Relaxed structures from a DFT study of Ti at the coincidence interface of Rh(111) with Si-terminated 3C-SiC(111)

They can include metastable forms and reference structures, such as a clean host or a free molecule. Learned potentials proposed many of the starting structures, and made any amorphous part.

A periodic cell (C36Rh83Si36Ti), relaxed in r2SCAN with the first 30 atoms held:
156
Lattice="8.0618 4.6545 0 -8.0618 4.6545 0 0 0 25.4217" pbc="T T T"
Si -5.378 3.107 21.382
Si -0.003 3.106 21.382
Si 5.372 3.107 21.382
Si -2.696 4.651 21.382
Si 2.679 4.651 21.382
Si 8.053 4.651 21.382
Si -5.375 6.2 21.382
Si 0 6.201 21.382
Si 5.374 6.201 21.382
C -4.483 4.653 21.872
C 0.892 4.653 21.872
C 6.267 4.653 21.872
C 0.892 1.55 22.005
C -1.796 3.102 22.023
C 3.579 3.101 22.023
C -1.795 6.204 22.005
C 3.579 6.204 22.005
C 0.892 7.756 22.023
Rh -3.145 2.312 23.864
Rh -0.437 2.327 23.864
Rh 2.23 2.311 23.864
Rh -7.18 4.664 23.864
Rh -4.483 4.653 23.932
Rh -1.805 4.665 23.864
Rh 0.892 4.653 23.932
Rh 3.57 4.665 23.864
Rh 6.267 4.653 23.932
Rh -3.124 6.982 23.864
Rh -0.458 6.966 23.864
Rh 2.251 6.982 23.864
Rh 0.89 1.551 0.601
Rh -1.794 6.206 0.601
Rh 3.579 6.209 0.601
Rh -1.8 1.565 0.657
Rh -5.836 3.869 0.658
Rh -3.125 3.876 0.658
Rh -0.461 3.869 0.658
Rh 2.251 3.875 0.659
Rh 4.912 3.868 0.659
Rh -4.487 6.221 0.658
Rh 0.888 6.219 0.658
Rh -0.438 8.531 0.658
Rh -0.451 0.778 2.829
Rh -4.482 3.104 2.829
Rh 0.894 3.102 2.823
Rh -5.828 5.434 2.825
Rh -3.138 5.434 2.824
Rh -0.453 5.431 2.829
Rh 2.238 5.432 2.825
Rh 4.92 5.431 2.824
Rh -1.796 7.756 2.823
Rh -1.795 3.103 2.854
Rh 3.579 3.103 2.865
Rh 0.892 7.758 2.856
Rh -3.139 2.326 5.034
Rh -0.447 2.332 5.034
Rh 2.236 2.332 5.038
Rh -4.483 4.646 5.012
Rh -7.163 4.66 5.034
Rh -1.799 4.66 5.033
Rh 0.882 4.662 5.012
Rh 3.581 4.656 5.039
Rh 6.276 4.662 5.012
Rh -3.141 6.984 5.039
Rh -0.457 6.989 5.034
Rh 2.235 6.977 5.035
Rh -1.785 1.549 7.221
Rh 0.895 1.556 7.25
Rh -5.825 3.892 7.222
Rh -3.149 3.878 7.221
Rh -0.451 3.895 7.221
Rh 2.243 3.871 7.24
Rh 4.909 3.882 7.241
Rh -4.476 6.223 7.241
Rh -1.798 6.21 7.25
Rh 0.9 6.204 7.222
Rh 3.58 6.206 7.25
Rh -0.46 8.534 7.221
Rh -0.464 0.761 9.417
Rh -4.491 3.127 9.416
Rh -1.795 3.107 9.384
Rh 0.899 3.116 9.415
Rh -3.151 5.435 9.417
Rh -0.429 5.43 9.417
Rh 2.243 5.406 9.42
Rh 4.929 5.423 9.416
Rh -5.805 5.453 9.42
Rh -1.821 7.768 9.418
Rh 0.892 7.762 9.382
Ti 3.579 3.107 9.489
Rh -3.126 2.329 11.585
Rh -0.454 2.346 11.584
Rh 2.229 2.322 11.609
Rh -7.196 4.651 11.582
Rh -1.804 4.651 11.585
Rh 3.575 4.671 11.61
Rh -3.125 6.987 11.608
Rh -0.429 6.968 11.581
Rh 2.243 7.016 11.58
Rh 6.256 4.649 11.721
Rh -4.486 4.678 11.722
Rh 0.909 4.657 11.721
Si -2.715 1.599 13.797
Si 2.679 1.589 13.815
Si -0.034 3.058 13.798
Si -2.639 4.65 13.798
Si 2.718 4.637 13.815
Si -8.011 4.655 13.8
Si -0.033 6.253 13.799
Si -2.723 7.735 13.816
Si 2.656 7.708 13.8
C -4.478 4.645 14.361
C 0.881 4.653 14.361
C 6.271 4.663 14.361
C 0.901 1.553 14.488
C -1.796 3.102 14.501
C 3.578 3.102 14.516
C -1.802 6.212 14.488
C 3.575 6.196 14.488
C 0.891 7.756 14.499
Si -4.482 4.65 16.319
Si 0.887 4.654 16.319
Si 6.269 4.657 16.319
Si 0.895 1.552 16.36
Si -1.796 3.102 16.365
Si 3.579 3.102 16.376
Si -1.799 6.207 16.36
Si 3.578 6.201 16.36
Si 0.891 7.756 16.363
C -0.902 1.542 16.965
C -3.594 3.108 16.965
C 1.779 3.113 16.968
C -6.263 4.654 16.964
C -0.892 4.656 16.965
C 4.488 4.654 16.968
C -3.593 6.193 16.968
C 1.782 6.194 16.964
C -0.906 7.766 16.964
Si -0.902 1.543 18.86
Si -3.592 3.107 18.86
Si 1.782 3.109 18.862
Si -6.266 4.654 18.86
Si -0.893 4.655 18.86
Si 4.484 4.654 18.862
Si -3.591 6.196 18.862
Si 1.784 6.197 18.86
Si -0.904 7.763 18.86
C -2.696 1.563 19.474
C 2.677 1.563 19.474
C -0.013 3.091 19.475
C -8.052 4.652 19.474
C -2.678 4.651 19.475
C 2.698 4.652 19.474
C -0.01 6.217 19.474
C -2.699 7.744 19.475
C 2.675 7.744 19.474

A periodic cell (C36Rh83Si36Ti), relaxed in r2SCAN with the first 30 atoms held:
156
Lattice="8.0618 4.6545 0 -8.0618 4.6545 0 0 0 25.4217" pbc="T T T"
Si -5.378 3.107 21.382
Si -0.003 3.106 21.382
Si 5.372 3.107 21.382
Si -2.696 4.651 21.382
Si 2.679 4.651 21.382
Si 8.053 4.651 21.382
Si -5.375 6.2 21.382
Si 0 6.201 21.382
Si 5.374 6.201 21.382
C -4.483 4.653 21.872
C 0.892 4.653 21.872
C 6.267 4.653 21.872
C 0.892 1.55 22.005
C -1.796 3.102 22.023
C 3.579 3.101 22.023
C -1.795 6.204 22.005
C 3.579 6.204 22.005
C 0.892 7.756 22.023
Rh -3.145 2.312 23.864
Rh -0.437 2.327 23.864
Rh 2.23 2.311 23.864
Rh -7.18 4.664 23.864
Rh -4.483 4.653 23.932
Rh -1.805 4.665 23.864
Rh 0.892 4.653 23.932
Rh 3.57 4.665 23.864
Rh 6.267 4.653 23.932
Rh -3.124 6.982 23.864
Rh -0.458 6.966 23.864
Rh 2.251 6.982 23.864
Rh 0.891 1.551 0.596
Rh -1.796 6.206 0.594
Rh 3.579 6.206 0.595
Rh -1.801 1.565 0.658
Rh -5.837 3.869 0.659
Rh -3.124 3.875 0.661
Rh -0.462 3.868 0.658
Rh 2.249 3.878 0.662
Rh 4.913 3.868 0.657
Rh -4.488 6.219 0.659
Rh 0.888 6.218 0.657
Rh -0.441 8.529 0.662
Rh -0.45 0.777 2.823
Rh -4.481 3.102 2.823
Rh 0.893 3.101 2.823
Rh -5.827 5.431 2.832
Rh -3.137 5.43 2.823
Rh -0.453 5.431 2.825
Rh 2.238 5.432 2.83
Rh 4.922 5.43 2.826
Rh -1.794 7.756 2.826
Rh -1.795 3.103 2.859
Rh 3.578 3.101 2.853
Rh 0.893 7.757 2.852
Rh -3.145 2.33 5.034
Rh -0.462 2.33 5.013
Rh 2.235 2.327 5.035
Rh 0.89 4.649 5.034
Rh 3.584 4.649 5.033
Rh -7.166 4.657 5.032
Rh -4.484 4.656 5.033
Rh -1.797 4.661 5.035
Rh 6.27 4.657 5.036
Rh -3.126 6.986 5.008
Rh -0.448 6.985 5.033
Rh 2.237 6.967 5.013
Rh 0.896 1.547 7.245
Rh -1.785 1.553 7.226
Rh -5.832 3.897 7.224
Rh -3.149 3.875 7.226
Rh -0.458 3.886 7.224
Rh 2.228 3.871 7.227
Rh 4.921 3.886 7.226
Rh -4.49 6.196 7.236
Rh -1.798 6.207 7.246
Rh 0.903 6.202 7.221
Rh 3.579 6.205 7.246
Rh -0.458 8.528 7.229
Rh -0.432 0.756 9.427
Rh -4.5 3.132 9.408
Rh -1.793 3.101 9.387
Rh 0.893 3.099 9.415
Rh 3.573 3.092 9.383
Rh -3.164 5.414 9.418
Rh -0.432 5.43 9.424
Rh 2.229 5.417 9.419
Rh 4.948 5.43 9.427
Rh -1.803 7.774 9.425
Rh 0.904 7.775 9.38
Ti -5.793 5.444 9.468
Rh -3.123 2.312 11.582
Rh -0.433 2.338 11.586
Rh 2.247 2.311 11.599
Rh -7.185 4.63 11.603
Rh -1.813 4.642 11.592
Rh 3.556 4.658 11.583
Rh -3.144 6.995 11.582
Rh -0.447 6.962 11.58
Rh 2.243 7.009 11.581
Rh -4.49 4.656 11.694
Rh 0.889 4.662 11.724
Rh 6.265 4.649 11.777
Si -2.722 1.604 13.801
Si 2.661 1.587 13.809
Si -0.031 3.059 13.803
Si -8.019 4.669 13.822
Si -2.637 4.654 13.806
Si 2.737 4.66 13.802
Si -0.033 6.254 13.799
Si -2.722 7.709 13.799
Si 2.659 7.717 13.802
C 0.892 4.658 14.35
C 6.261 4.658 14.349
C -4.478 4.651 14.367
C 0.893 1.557 14.508
C -1.794 3.103 14.503
C 3.575 3.103 14.498
C -1.796 6.208 14.5
C 3.577 6.21 14.5
C 0.889 7.764 14.494
Si -4.481 4.654 16.319
Si 0.891 4.656 16.314
Si 6.264 4.656 16.318
Si 0.892 1.553 16.371
Si -1.795 3.103 16.367
Si 3.577 3.103 16.364
Si -1.796 6.207 16.365
Si 3.579 6.208 16.365
Si 0.891 7.761 16.364
C -0.906 1.541 16.968
C -3.592 3.112 16.97
C 1.781 3.115 16.968
C -6.262 4.655 16.968
C -0.888 4.656 16.966
C 4.485 4.655 16.965
C -3.593 6.197 16.967
C 1.781 6.198 16.964
C -0.907 7.769 16.965
Si -0.904 1.543 18.862
Si -3.591 3.109 18.862
Si 1.783 3.11 18.861
Si -6.266 4.654 18.861
Si -0.891 4.655 18.86
Si 4.483 4.655 18.86
Si -3.591 6.199 18.861
Si 1.783 6.199 18.86
Si -0.905 7.765 18.86
C -2.698 1.563 19.476
C 2.677 1.564 19.475
C -0.012 3.091 19.475
C -8.052 4.653 19.475
C -2.677 4.653 19.475
C 2.697 4.654 19.474
C -0.011 6.218 19.474
C -2.699 7.746 19.475
C 2.675 7.745 19.475

A periodic cell (C36Rh83Si36Ti), relaxed in r2SCAN with the first 30 atoms held:
156
Lattice="8.0618 4.6545 0 -8.0618 4.6545 0 0 0 25.4217" pbc="T T T"
Si -5.378 3.107 21.382
Si -0.003 3.106 21.382
Si 5.372 3.107 21.382
Si -2.696 4.651 21.382
Si 2.679 4.651 21.382
Si 8.053 4.651 21.382
Si -5.375 6.2 21.382
Si 0 6.201 21.382
Si 5.374 6.201 21.382
C -4.483 4.653 21.872
C 0.892 4.653 21.872
C 6.267 4.653 21.872
C 0.892 1.55 22.005
C -1.796 3.102 22.023
C 3.579 3.101 22.023
C -1.795 6.204 22.005
C 3.579 6.204 22.005
C 0.892 7.756 22.023
Rh -3.145 2.312 23.864
Rh -0.437 2.327 23.864
Rh 2.23 2.311 23.864
Rh -7.18 4.664 23.864
Rh -4.483 4.653 23.932
Rh -1.805 4.665 23.864
Rh 0.892 4.653 23.932
Rh 3.57 4.665 23.864
Rh 6.267 4.653 23.932
Rh -3.124 6.982 23.864
Rh -0.458 6.966 23.864
Rh 2.251 6.982 23.864
Rh 0.891 1.553 0.595
Rh -1.795 6.206 0.596
Rh 3.578 6.206 0.596
Rh -1.8 1.565 0.658
Rh -5.836 3.868 0.659
Rh -3.125 3.875 0.659
Rh -0.461 3.869 0.658
Rh 2.249 3.876 0.658
Rh 4.913 3.868 0.659
Rh -4.487 6.219 0.659
Rh 0.888 6.218 0.658
Rh -0.437 8.53 0.659
Rh -0.451 0.777 2.824
Rh -4.482 3.103 2.823
Rh 0.891 3.102 2.827
Rh -5.828 5.43 2.824
Rh -3.139 5.433 2.824
Rh -0.453 5.432 2.827
Rh 2.237 5.431 2.828
Rh 4.921 5.432 2.823
Rh -1.795 7.757 2.823
Rh -1.796 3.102 2.857
Rh 3.58 3.103 2.857
Rh 0.891 7.759 2.857
Rh -3.14 2.331 5.032
Rh -0.451 2.326 5.027
Rh 2.233 2.331 5.026
Rh -7.168 4.657 5.032
Rh -4.483 4.655 5.03
Rh -1.793 4.658 5.026
Rh 0.891 4.655 5.039
Rh 3.58 4.659 5.026
Rh 6.266 4.655 5.031
Rh -3.14 6.981 5.032
Rh -0.455 6.983 5.027
Rh 2.235 6.98 5.027
Rh 0.891 1.537 7.216
Rh -1.781 1.551 7.223
Rh -5.826 3.883 7.222
Rh -3.141 3.882 7.221
Rh -0.454 3.889 7.223
Rh 2.229 3.876 7.222
Rh 4.918 3.897 7.224
Rh -4.482 6.207 7.22
Rh -1.811 6.218 7.216
Rh 0.899 6.206 7.222
Rh 3.594 6.217 7.215
Rh -0.463 8.525 7.224
Rh -0.459 0.77 9.441
Rh -4.485 3.12 9.423
Rh -1.794 3.105 9.388
Rh 0.884 3.128 9.428
Rh 3.578 3.107 9.388
Rh -5.813 5.427 9.425
Rh -3.152 5.424 9.424
Rh -0.429 5.428 9.429
Rh 2.22 5.415 9.429
Rh 4.934 5.431 9.44
Rh -1.8 7.77 9.439
Rh 0.89 7.759 9.388
Rh -3.127 2.315 11.589
Rh 2.259 2.321 11.567
Rh -0.436 2.383 11.578
Rh -1.819 4.642 11.566
Rh 3.527 4.647 11.578
Rh -7.19 4.654 11.588
Rh -0.416 6.945 11.579
Rh -3.132 7.004 11.589
Rh 2.233 7.012 11.567
Ti 0.891 4.657 11.671
Rh -4.483 4.659 11.837
Rh 6.266 4.658 11.806
Si -2.722 1.604 13.807
Si 2.65 1.607 13.803
Si -0.049 3.028 13.81
Si -8.005 4.655 13.807
Si -2.626 4.655 13.804
Si 2.772 4.653 13.81
Si -0.047 6.284 13.81
Si -2.721 7.705 13.808
Si 2.652 7.7 13.804
C -4.483 4.654 14.343
C 0.892 4.655 14.29
C 6.266 4.654 14.345
C 0.891 1.548 14.513
C -1.8 3.101 14.515
C 3.583 3.1 14.515
C -1.798 6.208 14.514
C 3.583 6.207 14.513
C 0.893 7.763 14.515
Si -4.483 4.654 16.316
Si 0.892 4.654 16.29
Si 6.266 4.654 16.317
Si 0.892 1.549 16.372
Si -1.798 3.102 16.373
Si 3.581 3.101 16.373
Si -1.797 6.206 16.372
Si 3.581 6.207 16.372
Si 0.892 7.759 16.373
C -0.906 1.539 16.969
C -3.594 3.115 16.97
C 1.78 3.116 16.961
C -6.26 4.655 16.97
C -0.884 4.654 16.961
C 4.488 4.654 16.969
C -3.594 6.193 16.97
C 1.78 6.192 16.961
C -0.907 7.768 16.969
Si -0.904 1.542 18.863
Si -3.592 3.111 18.863
Si 1.782 3.112 18.858
Si -6.264 4.654 18.863
Si -0.888 4.654 18.858
Si 4.484 4.654 18.863
Si -3.592 6.196 18.863
Si 1.782 6.195 18.858
Si -0.905 7.764 18.863
C -2.698 1.564 19.476
C 2.676 1.565 19.475
C -0.012 3.09 19.474
C -8.051 4.653 19.476
C -2.675 4.652 19.475
C 2.698 4.652 19.474
C -0.01 6.218 19.474
C -2.699 7.744 19.476
C 2.675 7.743 19.475

A periodic cell (C36Rh83Si36Ti), relaxed in r2SCAN with the first 30 atoms held:
156
Lattice="8.0618 4.6545 0 -8.0618 4.6545 0 0 0 25.4217" pbc="T T T"
Si -5.378 3.107 21.382
Si -0.003 3.106 21.382
Si 5.372 3.107 21.382
Si -2.696 4.651 21.382
Si 2.679 4.651 21.382
Si 8.053 4.651 21.382
Si -5.375 6.2 21.382
Si 0 6.201 21.382
Si 5.374 6.201 21.382
C -4.483 4.653 21.872
C 0.892 4.653 21.872
C 6.267 4.653 21.872
C 0.892 1.55 22.005
C -1.796 3.102 22.023
C 3.579 3.101 22.023
C -1.795 6.204 22.005
C 3.579 6.204 22.005
C 0.892 7.756 22.023
Rh -3.145 2.312 23.864
Rh -0.437 2.327 23.864
Rh 2.23 2.311 23.864
Rh -7.18 4.664 23.864
Rh -4.483 4.653 23.932
Rh -1.805 4.665 23.864
Rh 0.892 4.653 23.932
Rh 3.57 4.665 23.864
Rh 6.267 4.653 23.932
Rh -3.124 6.982 23.864
Rh -0.458 6.966 23.864
Rh 2.251 6.982 23.864
Rh 0.887 1.562 0.595
Rh -1.802 6.217 0.594
Rh 3.573 6.216 0.595
Rh -1.805 1.574 0.655
Rh -5.843 3.879 0.656
Rh -3.13 3.886 0.657
Rh -0.467 3.878 0.657
Rh 2.244 3.886 0.657
Rh 4.906 3.878 0.657
Rh -4.493 6.228 0.655
Rh 0.882 6.229 0.656
Rh -0.444 8.541 0.658
Rh -0.464 0.797 2.825
Rh -4.494 3.122 2.818
Rh 0.881 3.122 2.822
Rh -5.839 5.452 2.823
Rh -3.148 5.452 2.825
Rh -0.465 5.452 2.82
Rh 2.225 5.455 2.827
Rh 4.909 5.451 2.82
Rh -1.807 7.776 2.82
Rh -1.806 3.123 2.851
Rh 3.566 3.123 2.852
Rh 0.88 7.777 2.85
Rh -3.159 2.36 5.021
Rh -0.466 2.356 5.024
Rh 2.219 2.36 5.032
Rh -7.184 4.69 5.022
Rh -4.502 4.686 5.025
Rh -1.815 4.69 5.019
Rh 0.874 4.683 5.024
Rh 3.563 4.688 5.03
Rh 6.253 4.688 5.022
Rh -3.158 7.011 5.026
Rh -0.473 7.012 5.026
Rh 2.217 7.007 5.02
Rh -1.805 1.596 7.212
Rh 0.875 1.588 7.242
Rh -5.852 3.91 7.187
Rh -3.174 3.917 7.209
Rh -0.49 3.936 7.191
Rh 2.204 3.911 7.216
Rh 4.916 3.937 7.189
Rh -4.501 6.244 7.228
Rh -1.819 6.248 7.236
Rh 0.878 6.236 7.216
Rh 3.559 6.239 7.236
Rh -0.471 8.573 7.21
Rh -0.494 0.813 9.418
Rh -4.518 3.162 9.404
Rh -1.828 3.164 9.373
Rh 0.855 3.164 9.428
Rh 3.546 3.154 9.399
Rh -3.171 5.466 9.422
Rh -0.468 5.48 9.426
Rh 2.198 5.475 9.423
Rh 4.918 5.484 9.42
Rh -1.827 7.825 9.398
Rh 0.873 7.805 9.369
Rh -5.806 5.47 9.479
Ti 2.18 2.439 11.405
Rh -3.141 7.063 11.549
Rh -3.177 2.404 11.593
Rh -0.482 2.395 11.572
Rh -7.262 4.701 11.554
Rh -1.87 4.699 11.582
Rh 3.523 4.722 11.568
Rh -0.475 7.034 11.599
Rh 2.21 7.081 11.577
Rh 6.218 4.724 11.728
Rh 0.866 4.702 11.805
Rh -4.627 4.872 11.985
Si -2.707 1.574 13.785
Si -0.017 3.041 13.797
Si -8.004 4.627 13.788
Si -2.6 4.621 13.818
Si 2.741 4.633 13.796
Si -0.028 6.248 13.799
Si -2.696 7.689 13.782
Si 2.668 7.662 13.814
Si -5.336 6.134 13.938
C -4.43 4.566 14.418
C 0.899 4.64 14.354
C 6.279 4.631 14.358
C 0.925 1.529 14.483
C -1.771 3.068 14.507
C 3.584 3.063 14.481
C -1.787 6.187 14.507
C 3.595 6.166 14.506
C 0.904 7.742 14.507
Si 0.898 4.643 16.314
Si 6.277 4.635 16.311
Si 0.907 1.536 16.367
Si -1.78 3.08 16.369
Si 3.586 3.083 16.366
Si -4.46 4.616 16.355
Si -1.785 6.19 16.368
Si 3.59 6.181 16.368
Si 0.9 7.74 16.369
C -0.89 1.52 16.964
C -3.575 3.081 16.981
C 1.79 3.1 16.963
C -6.25 4.638 16.97
C -0.879 4.638 16.967
C 4.497 4.631 16.964
C -3.584 6.177 16.97
C 1.791 6.179 16.967
C -0.897 7.751 16.969
Si -0.895 1.531 18.861
Si -3.582 3.093 18.87
Si 1.788 3.1 18.862
Si -6.26 4.644 18.865
Si -0.885 4.644 18.861
Si 4.489 4.64 18.861
Si -3.585 6.188 18.865
Si 1.789 6.187 18.862
Si -0.898 7.754 18.862
C 2.682 1.555 19.474
C -0.007 3.081 19.474
C -2.672 4.642 19.475
C 2.703 4.644 19.474
C -0.005 6.209 19.474
C 5.372 6.203 19.475
C -2.694 7.735 19.476
C 2.681 7.735 19.475
C 0.016 9.297 19.476

A slab (C36Rh83Si36Ti, net moment 8.6 μB), relaxed in r2SCAN with the first 30 atoms held:
156
Lattice="8.0618 4.6545 0 -8.0618 4.6545 0 0 0 36.14" pbc="T T F"
Si -5.377 3.107 14.035
Si -0.003 3.106 14.035
Si 5.372 3.107 14.035
Si -2.696 4.651 14.035
Si 2.679 4.651 14.035
Si 8.054 4.651 14.035
Si -5.374 6.2 14.035
Si 0 6.201 14.035
Si 5.375 6.201 14.035
C -4.483 4.653 14.525
C 0.892 4.653 14.525
C 6.267 4.653 14.525
C 0.892 1.55 14.658
C -1.795 3.102 14.677
C 3.579 3.101 14.677
C -1.795 6.204 14.658
C 3.579 6.204 14.658
C 0.892 7.756 14.677
Rh -3.145 2.312 16.517
Rh -0.436 2.327 16.517
Rh 2.23 2.311 16.517
Rh -7.179 4.664 16.517
Rh -1.804 4.665 16.517
Rh 3.57 4.665 16.517
Rh -3.123 6.982 16.517
Rh -0.457 6.966 16.517
Rh 2.251 6.982 16.517
Rh -4.483 4.653 16.585
Rh 0.892 4.653 16.585
Rh 6.267 4.653 16.585
Si 2.683 1.55 6.496
Si -0.004 3.1 6.496
Si 5.37 3.1 6.496
Si -2.69 4.652 6.496
Si 2.685 4.652 6.496
Si 8.059 4.652 6.496
Si -0.004 6.205 6.496
Si 5.371 6.205 6.496
Si 2.683 7.755 6.496
C 0.892 1.549 7.093
C -1.795 3.101 7.094
C 3.58 3.101 7.094
C -4.482 4.652 7.089
C 0.892 4.652 7.089
C 6.267 4.652 7.089
C -1.795 6.204 7.093
C 3.579 6.204 7.093
C 0.892 7.755 7.094
Si 0.892 1.549 9.001
Si -1.795 3.101 9.002
Si 3.58 3.101 9.002
Si -4.482 4.653 8.996
Si 0.892 4.652 8.996
Si 6.267 4.652 8.996
Si -1.795 6.204 9.001
Si 3.579 6.204 9.001
Si 0.892 7.755 9.002
C -0.9 1.547 9.61
C -3.588 3.103 9.61
C 1.786 3.103 9.61
C -6.271 4.653 9.61
C -0.896 4.653 9.61
C 4.478 4.653 9.61
C -3.588 6.201 9.61
C 1.787 6.201 9.61
C -0.901 7.758 9.61
Si -0.9 1.547 11.513
Si -3.588 3.103 11.512
Si 1.786 3.103 11.513
Si -6.271 4.653 11.512
Si -0.896 4.653 11.513
Si 4.478 4.653 11.513
Si -3.588 6.202 11.513
Si 1.787 6.202 11.513
Si -0.901 7.758 11.512
C -2.695 1.56 12.121
C 2.679 1.559 12.121
C -0.01 3.092 12.121
C -8.054 4.652 12.121
C -2.679 4.651 12.121
C 2.695 4.652 12.121
C -0.008 6.214 12.121
C -2.697 7.746 12.121
C 2.677 7.746 12.121
Rh 0.889 1.549 18.67
Rh -1.802 1.563 18.735
Rh -5.838 3.868 18.736
Rh -3.126 3.871 18.739
Rh -0.464 3.867 18.735
Rh 2.246 3.874 18.738
Rh 4.912 3.867 18.735
Rh -4.489 6.217 18.736
Rh -1.798 6.203 18.669
Rh 0.886 6.216 18.735
Rh 3.576 6.203 18.669
Rh -0.443 8.526 18.738
Rh -0.454 0.772 20.9
Rh -4.486 3.098 20.899
Rh -1.798 3.099 20.936
Rh 0.889 3.098 20.9
Rh 3.574 3.1 20.93
Rh -5.831 5.426 20.908
Rh -3.142 5.426 20.899
Rh -0.457 5.427 20.904
Rh 2.232 5.429 20.906
Rh 4.917 5.426 20.904
Rh -1.801 7.751 20.907
Rh 0.888 7.756 20.93
Rh -3.149 2.325 23.109
Rh -0.466 2.326 23.092
Rh 2.228 2.321 23.111
Rh 0.887 4.646 23.112
Rh 3.576 4.648 23.11
Rh -7.171 4.653 23.112
Rh -4.49 4.651 23.115
Rh -1.801 4.654 23.11
Rh 6.264 4.652 23.113
Rh -3.134 6.98 23.09
Rh -0.455 6.98 23.109
Rh 2.231 6.964 23.091
Rh -1.801 1.546 25.32
Rh 0.891 1.544 25.312
Rh -5.832 3.882 25.319
Rh -3.153 3.877 25.319
Rh -0.458 3.874 25.32
Rh 2.228 3.867 25.319
Rh 4.916 3.873 25.32
Rh -4.496 6.196 25.319
Rh -1.803 6.201 25.314
Rh 0.886 6.201 25.32
Rh 3.572 6.202 25.314
Rh -0.454 8.531 25.32
Rh -0.431 0.773 27.493
Rh -4.503 3.12 27.495
Rh -1.803 3.1 27.488
Rh 0.897 3.074 27.495
Rh 3.56 3.076 27.495
Rh -3.17 5.426 27.493
Rh -0.459 5.426 27.487
Rh 2.231 5.424 27.487
Rh 4.916 5.426 27.487
Rh -1.801 7.752 27.488
Rh 0.899 7.774 27.495
Ti -5.832 5.425 27.579
Rh -3.141 2.312 29.633
Rh -0.455 2.317 29.642
Rh -1.794 4.648 29.633
Rh 6.249 4.646 29.633
Rh 0.881 4.659 29.632
Rh 3.572 4.659 29.633
Rh -3.153 6.971 29.643
Rh -0.469 6.968 29.634
Rh 2.228 6.98 29.642
Rh 2.226 2.311 29.657
Rh -7.172 4.654 29.656
Rh -4.5 4.654 29.655
